Relaxed crystal structures

Sr2YSbO6 (P21/c), relaxed in HSE06:
{"group": "P2_1/c", "cell": {"a": 5.799, "b": 5.857, "c": 10.048, "beta": 125.01}, "sites": [["Sr", "4e", 0.2584, 0.0333, 0.7504], ["Y", "2a", 0, 0, 0], ["Sb", "2d", 0.5, 0, 0.5], ["O", "4e", 0.1893, 0.0211, 0.2654], ["O", "4e", 0.268, 0.7001, 0.0389], ["O", "4e", 0.3447, 0.2281, 0.0418]]}

LaY3Sc4O12 (Pm), relaxed in HSE06:
{"group": "Pm", "cell": {"a": 5.474, "b": 7.962, "c": 5.724, "beta": 90.06}, "sites": [["La", "1a", -0.0016, 0, -0.0032], ["Y", "1a", 0.4642, 0, 0.506], ["Y", "1b", 0.5037, 0.5, 0.3884], ["Y", "1b", 0.9651, 0.5, 0.8816], ["Sc", "2c", 0.4836, 0.2548, 0.946], ["Sc", "2c", 0.9875, 0.2538, 0.4441], ["O", "1a", 0.5845, 0, 0.8915], ["O", "1a", 0.8581, 0, 0.41], ["O", "1b", 0.1159, 0.5, 0.5011], ["O", "1b", 0.3542, 0.5, 0.0066], ["O", "2c", 0.1858, 0.1933, 0.7426], ["O", "2c", 0.2995, 0.1878, 0.2568], ["O", "2c", 0.6855, 0.3214, 0.6455], ["O", "2c", 0.7937, 0.3181, 0.1395]]}
